Relaxed structures from a DFT study of P substituting for Al at the coincidence interface of Al3Sc(111) with N-terminated TiN(111)

They can include metastable forms and reference structures, such as a clean host or a free molecule. Learned potentials proposed many of the starting structures, and made any amorphous part.

A periodic cell (Al53N48PSc18Ti36), relaxed in r2SCAN with the first 36 atoms held:
156
Lattice="8.6688 5.0049 0 -8.6688 5.0049 0 2.8896 -1.6683 21.8474" pbc="T T T"
Ti 1.438 -0.829 17.757
Ti -2.889 1.67 17.79
Ti -0.014 1.67 17.79
Ti 2.89 1.67 17.79
Ti 5.765 1.67 17.79
Ti -4.341 4.185 17.79
Ti -1.451 4.177 17.757
Ti 1.438 4.185 17.79
Ti 4.328 4.176 17.757
Ti 7.218 4.185 17.79
Ti 0.001 6.675 17.79
Ti 2.876 6.675 17.79
N 0.024 -0.012 19.089
N 2.853 -0.012 19.089
N -1.451 2.543 19.089
N 4.328 2.543 19.089
N -2.866 4.993 19.089
N -0.037 4.993 19.089
N 2.913 4.993 19.089
N 5.742 4.993 19.089
N 1.438 7.548 19.089
N -4.341 2.508 19.23
N 1.438 2.508 19.23
N 7.218 2.508 19.23
Al 1.438 0.788 20.223
Al -5.83 3.368 20.223
Al -2.852 3.368 20.223
Al -0.051 3.368 20.223
Al 2.928 3.368 20.223
Al 5.728 3.368 20.223
Al 8.707 3.368 20.223
Al -1.451 5.793 20.223
Al 4.328 5.793 20.223
Sc -1.451 0.84 20.412
Sc 4.328 0.84 20.412
Sc 1.438 5.845 20.412
Sc -1.468 0.848 0.825
Al 1.423 0.842 0.846
Al -5.808 3.357 0.839
Al -2.902 3.357 0.842
Al -0.027 3.355 0.84
Al 2.875 3.357 0.848
Al 5.749 3.357 0.839
Al -1.465 5.845 0.842
Al 4.312 5.84 0.84
Sc -4.357 5.855 0.828
Sc 1.424 5.855 0.824
Al -0.01 8.365 0.84
Al -0.024 1.691 3.223
Al 2.852 1.693 3.237
Sc -7.253 4.192 3.198
Al -4.37 4.203 3.216
Sc -1.479 4.193 3.19
Al 1.415 4.185 3.224
Sc 4.306 4.189 3.197
Al 7.197 4.202 3.218
Al -2.931 6.693 3.214
Al -0.024 6.696 3.206
Al 2.852 6.684 3.217
Al 5.751 6.687 3.208
Al -1.52 2.517 5.514
Al -0.045 5.069 5.516
Al -0.03 0.035 5.579
Sc -4.366 2.52 5.59
Al 4.293 2.523 5.568
Al -5.814 5.039 5.568
Al -2.938 5.038 5.566
Al 2.849 5.02 5.58
Al 5.751 5.028 5.578
Sc -1.471 7.534 5.589
Al 1.415 7.528 5.578
Sc 1.344 2.565 5.713
Sc -1.404 0.965 7.938
Al -2.996 3.364 7.935
Al 5.777 3.387 7.936
Sc 1.353 5.745 7.938
Sc -4.366 5.861 7.944
Al -1.516 5.921 7.931
Al 4.312 5.862 7.945
Al 2.849 8.324 7.937
Al -0.03 8.355 7.947
Al 1.452 0.814 7.965
Al 2.917 3.345 7.965
P -0.061 3.378 7.991
Sc -1.42 4.162 10.144
Sc 4.334 4.183 10.215
Sc 1.439 9.177 10.216
Al -0.039 1.611 10.42
Al 2.929 1.65 10.39
Al -2.85 1.657 10.393
Al -4.332 4.227 10.396
Al 1.478 4.24 10.422
Al 7.221 4.215 10.386
Al -2.933 6.65 10.395
Al 0.033 6.652 10.394
Al 2.856 6.662 10.384
N -4.331 2.513 11.395
N 1.435 2.513 11.363
N 7.221 2.505 11.394
N 2.92 0.024 11.528
N -1.435 2.476 11.52
N 4.333 2.473 11.527
N -2.912 5.023 11.507
N 0.033 5.018 11.52
N 2.866 5.039 11.536
N 5.816 5.034 11.523
N 8.632 5.015 11.537
N 1.442 7.469 11.523
Ti 1.446 0.828 12.832
Ti -5.787 3.344 12.827
Ti -2.879 3.348 12.819
Ti -0.011 3.346 12.822
Ti 2.899 3.344 12.832
Ti 5.771 3.344 12.826
Ti 8.674 3.341 12.832
Ti -1.447 5.83 12.82
Ti 4.335 5.837 12.832
Ti -1.449 0.837 12.862
Ti 4.333 0.838 12.857
Ti 1.444 5.846 12.862
N -1.447 4.175 14.047
N 1.442 -0.83 14.05
N -2.897 1.678 14.063
N 0.004 1.677 14.063
N 2.882 1.675 14.064
N 5.784 1.675 14.06
N -4.335 4.168 14.061
N 1.442 4.168 14.063
N 4.332 4.175 14.05
N 7.221 4.168 14.066
N -0.01 6.679 14.063
N 2.893 6.681 14.065
Ti -0.003 0.006 15.309
Ti 2.887 0.005 15.307
Ti -4.337 2.508 15.309
Ti -1.448 2.508 15.307
Ti 1.442 2.507 15.31
Ti 4.331 2.506 15.307
Ti 7.221 2.507 15.309
Ti -2.892 5.009 15.307
Ti -0.003 5.009 15.305
Ti 2.886 5.009 15.309
Ti 5.776 5.01 15.31
Ti 1.441 7.513 15.31
N -1.449 0.84 16.568
N 1.441 0.846 16.553
N 4.33 0.839 16.567
N -5.778 3.339 16.553
N -2.9 3.339 16.553
N 0.001 3.339 16.553
N 2.88 3.339 16.553
N 5.78 3.338 16.553
N 8.658 3.339 16.554
N 1.44 5.845 16.567
N -1.449 5.851 16.553
N 4.33 5.852 16.553

A periodic cell (Al53N48PSc18Ti36), relaxed in r2SCAN with the first 36 atoms held:
156
Lattice="8.6688 5.0049 0 -8.6688 5.0049 0 2.8896 -1.6683 21.8474" pbc="T T T"
Ti 1.438 -0.829 17.757
Ti -2.889 1.67 17.79
Ti -0.014 1.67 17.79
Ti 2.89 1.67 17.79
Ti 5.765 1.67 17.79
Ti -4.341 4.185 17.79
Ti -1.451 4.177 17.757
Ti 1.438 4.185 17.79
Ti 4.328 4.176 17.757
Ti 7.218 4.185 17.79
Ti 0.001 6.675 17.79
Ti 2.876 6.675 17.79
N 0.024 -0.012 19.089
N 2.853 -0.012 19.089
N -1.451 2.543 19.089
N 4.328 2.543 19.089
N -2.866 4.993 19.089
N -0.037 4.993 19.089
N 2.913 4.993 19.089
N 5.742 4.993 19.089
N 1.438 7.548 19.089
N -4.341 2.508 19.23
N 1.438 2.508 19.23
N 7.218 2.508 19.23
Al 1.438 0.788 20.223
Al -5.83 3.368 20.223
Al -2.852 3.368 20.223
Al -0.051 3.368 20.223
Al 2.928 3.368 20.223
Al 5.728 3.368 20.223
Al 8.707 3.368 20.223
Al -1.451 5.793 20.223
Al 4.328 5.793 20.223
Sc -1.451 0.84 20.412
Sc 4.328 0.84 20.412
Sc 1.438 5.845 20.412
Al 1.441 0.824 0.822
Al -5.795 3.348 0.824
Al -2.885 3.345 0.829
Al 2.897 3.349 0.824
Al 5.764 3.349 0.821
Al -0.018 3.35 0.818
Sc -4.336 5.842 0.808
Al -1.445 5.834 0.827
Sc 1.444 5.846 0.812
Al 4.332 5.834 0.828
Sc 7.219 5.841 0.811
Al 0.006 8.351 0.827
Al -2.881 1.663 3.196
Al -0.012 1.666 3.165
Al 2.899 1.665 3.167
Sc -7.226 4.174 3.164
Al -4.328 4.163 3.174
Sc -1.44 4.17 3.167
Al 1.443 4.184 3.166
Sc 4.334 4.172 3.164
Al 7.22 4.17 3.186
Al -2.878 6.673 3.174
Al 0.011 6.672 3.199
Al 2.89 6.682 3.184
Al -1.446 2.495 5.541
Sc 1.423 2.518 5.478
Al 4.34 2.497 5.503
Al -5.771 5.007 5.503
Al -2.875 4.999 5.504
Al 0.008 5.013 5.542
Al 2.866 5.033 5.493
Al 8.636 5.016 5.494
Sc -4.328 2.5 5.574
Al 5.777 4.999 5.552
Sc -1.435 7.51 5.573
Al 1.452 7.518 5.55
Al 1.439 0.796 7.729
Al 2.922 3.367 7.734
Sc -4.255 5.798 7.828
Sc -1.432 0.833 7.928
Al -2.861 3.309 7.904
Al 5.826 3.33 7.93
Al -1.405 5.837 7.906
Sc 1.455 5.833 7.927
Al 2.923 8.307 7.93
Al 0.058 3.307 7.955
Al 4.344 5.823 7.955
Al 0.024 8.346 7.953
P 2.81 1.716 9.473
Sc 1.524 -0.669 10.208
Sc 4.238 4.029 10.21
Sc -1.461 4.186 10.198
Al -0.001 1.732 10.449
Al 1.395 4.15 10.449
Al 7.233 4.25 10.404
Al 2.83 6.634 10.402
Al 5.806 6.618 10.404
Al 0.067 6.686 10.403
Al -4.381 4.211 10.458
Al -2.941 6.701 10.457
N 7.246 2.53 11.389
N 4.327 7.485 11.388
N -0.018 0.06 11.519
N -1.479 2.486 11.537
N -2.955 5.048 11.499
N 2.834 4.999 11.52
N 5.795 5.012 11.512
N 0.003 5.052 11.537
N 1.452 7.499 11.513
N 1.327 2.578 11.632
N 2.937 -0.062 11.663
N 4.417 2.5 11.663
Ti 1.467 0.86 12.805
Ti 4.295 0.861 12.833
Ti 2.882 3.308 12.802
Ti -2.905 3.35 12.836
Ti 8.688 3.36 12.828
Ti 4.329 5.817 12.828
Ti -1.461 5.853 12.836
Ti -1.439 0.855 12.867
Ti -0.055 3.371 12.879
Ti 5.798 3.374 12.862
Ti 1.433 5.829 12.867
Ti 2.869 8.313 12.86
N 1.442 -0.823 14.057
N -2.906 1.678 14.065
N -0.004 1.682 14.078
N 2.877 1.679 14.076
N 5.778 1.684 14.075
N -4.345 4.169 14.075
N -1.481 4.195 14.074
N 1.435 4.173 14.078
N 4.326 4.174 14.057
N 7.236 4.181 14.075
N -0.013 6.688 14.065
N 2.889 6.663 14.074
Ti 2.884 0.004 15.313
Ti -1.465 2.515 15.324
Ti 1.433 2.513 15.313
Ti 4.331 2.511 15.313
Ti 7.228 2.517 15.324
Ti -2.896 5.012 15.319
Ti -0.02 5.02 15.325
Ti 2.885 5.017 15.318
Ti 5.781 5.015 15.313
Ti 8.658 5.008 15.319
Ti 1.439 7.508 15.314
Ti 4.325 7.502 15.323
N -1.45 0.842 16.573
N 1.439 0.849 16.558
N 4.325 0.843 16.575
N -5.78 3.337 16.557
N -2.909 3.342 16.561
N -0.004 3.341 16.558
N 2.877 3.338 16.558
N 5.781 3.342 16.558
N 8.663 3.34 16.561
N 1.438 5.843 16.573
N 4.33 5.847 16.561
N -1.455 5.858 16.561

A slab (Al53N48PSc18Ti36), relaxed in r2SCAN with the first 36 atoms held:
156
Lattice="8.6688 5.0049 0 -8.6688 5.0049 0 0 0 33.49" pbc="T T F"
Ti -2.889 1.67 12.505
Ti -0.014 1.67 12.505
Ti 2.89 1.67 12.505
Ti -7.231 4.176 12.472
Ti -4.341 4.185 12.505
Ti -1.452 4.176 12.472
Ti 1.438 4.185 12.505
Ti 4.328 4.176 12.472
Ti 7.217 4.185 12.505
Ti -2.904 6.675 12.505
Ti 0.001 6.675 12.505
Ti 2.876 6.675 12.505
N -1.452 2.543 13.804
N 4.328 2.543 13.804
N -8.645 4.993 13.804
N -5.816 4.993 13.804
N -2.866 4.993 13.804
N -0.037 4.993 13.804
N 2.913 4.993 13.804
N 5.742 4.993 13.804
N 1.438 7.548 13.804
N -4.341 2.508 13.945
N 1.438 2.508 13.945
N -1.451 7.513 13.945
Al -5.83 3.368 14.939
Al -2.852 3.368 14.939
Al -0.051 3.368 14.939
Al 2.928 3.368 14.939
Al 5.728 3.368 14.939
Al -7.231 5.793 14.939
Al -1.451 5.793 14.939
Al 4.328 5.793 14.939
Al 0.038 8.373 14.939
Sc -1.452 0.84 15.127
Sc -4.341 5.845 15.127
Sc 1.438 5.845 15.127
N -0.006 0.004 6.502
N -4.341 2.507 6.503
N -1.451 2.507 6.502
N 1.439 2.507 6.503
N 4.328 2.507 6.502
N -5.786 5.009 6.502
N -2.896 5.009 6.502
N -0.006 5.009 6.502
N 2.884 5.009 6.502
N 5.773 5.009 6.502
N -1.451 7.512 6.503
N 1.439 7.512 6.502
Ti -1.451 0.839 7.33
Ti 1.439 0.838 7.332
Ti -5.786 3.341 7.332
Ti -2.895 3.341 7.332
Ti -0.006 3.341 7.332
Ti 2.884 3.341 7.332
Ti 5.773 3.341 7.332
Ti -4.341 5.844 7.33
Ti -1.451 5.843 7.332
Ti 1.439 5.844 7.33
Ti 4.328 5.843 7.332
Ti -0.006 8.346 7.332
N -2.896 1.673 8.868
N -0.007 1.673 8.868
N 2.884 1.673 8.868
N -7.23 4.176 8.867
N -4.341 4.176 8.868
N -1.451 4.176 8.867
N 1.439 4.176 8.868
N 4.328 4.176 8.867
N 7.218 4.176 8.868
N -2.896 6.678 8.868
N -0.006 6.678 8.868
N 2.883 6.678 8.868
Ti -0.008 0.007 10.025
Ti -4.341 2.508 10.033
Ti -1.451 2.506 10.025
Ti 1.439 2.508 10.033
Ti 4.328 2.506 10.025
Ti -5.783 5.011 10.025
Ti -2.897 5.012 10.025
Ti -0.004 5.011 10.025
Ti 2.882 5.012 10.025
Ti 5.775 5.011 10.025
Ti -1.451 7.513 10.033
Ti 1.439 7.511 10.025
N -1.451 0.84 11.29
N 1.438 0.844 11.277
N -5.782 3.34 11.276
N -2.9 3.34 11.277
N -0.003 3.34 11.277
N 2.879 3.34 11.277
N 5.777 3.34 11.276
N -4.341 5.845 11.29
N -1.451 5.849 11.277
N 1.438 5.845 11.29
N 4.328 5.849 11.277
N -0.01 8.345 11.277
Al -2.905 1.682 17.403
Al 0.003 1.683 17.401
Al 2.873 1.682 17.404
Sc -7.231 4.179 17.384
Al -4.341 4.164 17.398
Sc -1.452 4.178 17.387
Al 1.437 4.165 17.399
Sc 4.327 4.177 17.384
Al -2.886 6.687 17.4
Al -0.016 6.686 17.403
Al 2.893 6.688 17.399
Al -1.453 9.17 17.398
Sc -4.341 2.512 19.747
Sc -1.452 7.515 19.748
Al -0.01 0.008 19.77
Al -1.454 2.518 19.781
Sc 1.434 2.513 19.756
Al 4.326 2.517 19.77
Al -5.792 5.011 19.769
Al -2.894 5.011 19.773
Al -0.014 5.011 19.78
Al 2.881 5.015 19.77
Al 5.768 5.014 19.77
Al 1.435 7.519 19.77
Sc -1.452 0.843 22.135
Al 1.429 0.843 22.134
Al -5.795 3.345 22.12
Al -2.885 3.354 22.14
Al 2.881 3.355 22.131
Al 5.768 3.355 22.12
Al -1.452 5.836 22.143
Sc -4.349 5.853 22.128
Sc 1.438 5.851 22.134
Al 4.329 5.855 22.135
Al -0.011 8.347 22.134
Al -0.025 3.357 22.161
Al -2.87 1.665 24.532
Al -0.04 1.658 24.54
Al 2.878 1.684 24.511
Sc -7.234 4.181 24.465
Al -4.376 4.22 24.462
Al 1.445 4.224 24.537
Sc 4.329 4.186 24.465
Al -2.948 6.697 24.471
Al 0.02 6.673 24.531
Sc -1.487 4.203 24.581
Al 7.215 4.204 24.55
Al 2.867 6.677 24.55
P -3.045 5.108 26.745
Sc 1.434 2.525 26.823
Sc -4.254 2.646 26.803
Sc -1.514 7.392 26.806
Al -5.787 5.087 26.946
Al -1.38 2.393 26.987
Al 4.273 2.491 26.951
Al 0.142 5.026 26.991
Al 5.786 5.001 27.022
Al 2.908 5.085 26.988
Al 1.464 7.528 27.018
Al -0.051 9.976 26.99

A slab (Al53N48PSc18Ti36), relaxed in r2SCAN with the first 36 atoms held:
156
Lattice="8.6688 5.0049 0 -8.6688 5.0049 0 0 0 33.49" pbc="T T F"
Ti -2.889 1.67 12.505
Ti -0.014 1.67 12.505
Ti 2.89 1.67 12.505
Ti -7.231 4.176 12.472
Ti -4.341 4.185 12.505
Ti -1.452 4.176 12.472
Ti 1.438 4.185 12.505
Ti 4.328 4.176 12.472
Ti 7.217 4.185 12.505
Ti -2.904 6.675 12.505
Ti 0.001 6.675 12.505
Ti 2.876 6.675 12.505
N -1.452 2.543 13.804
N 4.328 2.543 13.804
N -8.645 4.993 13.804
N -5.816 4.993 13.804
N -2.866 4.993 13.804
N -0.037 4.993 13.804
N 2.913 4.993 13.804
N 5.742 4.993 13.804
N 1.438 7.548 13.804
N -4.341 2.508 13.945
N 1.438 2.508 13.945
N -1.451 7.513 13.945
Al -5.83 3.368 14.939
Al -2.852 3.368 14.939
Al -0.051 3.368 14.939
Al 2.928 3.368 14.939
Al 5.728 3.368 14.939
Al -7.231 5.793 14.939
Al -1.451 5.793 14.939
Al 4.328 5.793 14.939
Al 0.038 8.373 14.939
Sc -1.452 0.84 15.127
Sc -4.341 5.845 15.127
Sc 1.438 5.845 15.127
N -0.006 0.004 6.502
N -4.341 2.507 6.503
N -1.451 2.507 6.502
N 1.439 2.507 6.503
N 4.328 2.507 6.502
N -5.786 5.009 6.502
N -2.896 5.009 6.502
N -0.006 5.009 6.502
N 2.884 5.009 6.502
N 5.773 5.009 6.502
N -1.451 7.512 6.503
N 1.439 7.512 6.502
Ti -1.451 0.839 7.33
Ti 1.439 0.838 7.332
Ti -5.786 3.341 7.332
Ti -2.896 3.341 7.332
Ti -0.006 3.341 7.332
Ti 2.884 3.341 7.332
Ti 5.773 3.341 7.332
Ti -4.341 5.844 7.33
Ti -1.451 5.843 7.332
Ti 1.439 5.843 7.33
Ti 4.328 5.843 7.332
Ti -0.006 8.346 7.332
N -2.896 1.673 8.868
N -0.007 1.673 8.868
N 2.884 1.673 8.868
N -7.23 4.176 8.867
N -4.341 4.176 8.868
N -1.451 4.176 8.867
N 1.439 4.176 8.868
N 4.328 4.176 8.866
N 7.218 4.176 8.868
N -2.896 6.678 8.868
N -0.006 6.678 8.868
N 2.883 6.678 8.868
Ti -0.008 0.007 10.025
Ti -4.34 2.508 10.033
Ti -1.451 2.506 10.025
Ti 1.439 2.508 10.033
Ti 4.328 2.506 10.025
Ti -5.783 5.011 10.025
Ti -2.898 5.012 10.024
Ti -0.004 5.011 10.025
Ti 2.882 5.012 10.025
Ti 5.775 5.011 10.024
Ti -1.451 7.513 10.033
Ti 1.439 7.511 10.024
N -1.451 0.84 11.29
N 1.438 0.844 11.277
N -5.782 3.34 11.276
N -2.9 3.34 11.277
N -0.003 3.34 11.277
N 2.879 3.34 11.277
N 5.777 3.34 11.276
N -4.341 5.845 11.29
N -1.451 5.849 11.277
N 1.438 5.845 11.29
N 4.328 5.849 11.277
N -0.01 8.345 11.277
Al -2.904 1.682 17.404
Al 0.004 1.68 17.397
Al 2.877 1.679 17.403
Sc -7.23 4.175 17.384
Al -4.342 4.167 17.402
Sc -1.452 4.178 17.386
Al 1.44 4.165 17.397
Sc 4.33 4.177 17.383
Al -2.889 6.686 17.403
Al -0.015 6.685 17.404
Al 2.896 6.689 17.396
Al -1.452 9.166 17.396
Sc 1.436 2.511 19.743
Sc -4.338 2.509 19.752
Al -1.455 2.517 19.771
Al 4.331 2.503 19.78
Al -5.779 5.012 19.779
Al -2.905 5.016 19.795
Al -0.016 5.011 19.771
Al 2.888 5.013 19.763
Al 5.764 5.001 19.776
Al 8.663 5.007 19.763
Sc -1.449 7.513 19.752
Al 1.443 7.527 19.777
Al 1.411 0.837 22.082
Al -5.779 3.348 22.141
Al -2.893 3.343 22.135
Al -0.011 3.346 22.121
Al 5.774 3.336 22.142
Al 2.873 3.37 22.08
Al -1.45 5.847 22.14
Al 4.331 5.834 22.149
Sc 7.213 5.837 22.12
Sc 1.445 5.856 22.121
Al 0.008 8.353 22.144
Sc -4.378 5.868 22.233
Al -0.107 1.654 24.482
Sc 4.264 4.036 24.48
Sc -1.427 4.164 24.473
Al 7.227 4.184 24.538
Sc -7.137 4.302 24.481
Al 1.409 4.279 24.478
P -5.685 6.624 24.473
Al 5.782 6.614 24.537
Al 0.056 6.708 24.539
Al 2.885 6.669 24.542
Al -4.276 4.157 24.576
Al -2.842 6.635 24.583
Sc 1.577 2.438 26.568
Sc -4.292 2.478 26.842
Sc -1.392 7.501 26.844
Al 0.026 0.018 26.946
Al 2.897 4.988 26.943
Al -1.382 2.44 26.965
Al -2.834 4.984 27.047
Al 0.093 4.999 26.971
Al 5.829 4.99 27.002
Al 1.492 7.487 26.997
Al -5.673 4.962 27.096
Al -4.234 7.454 27.094
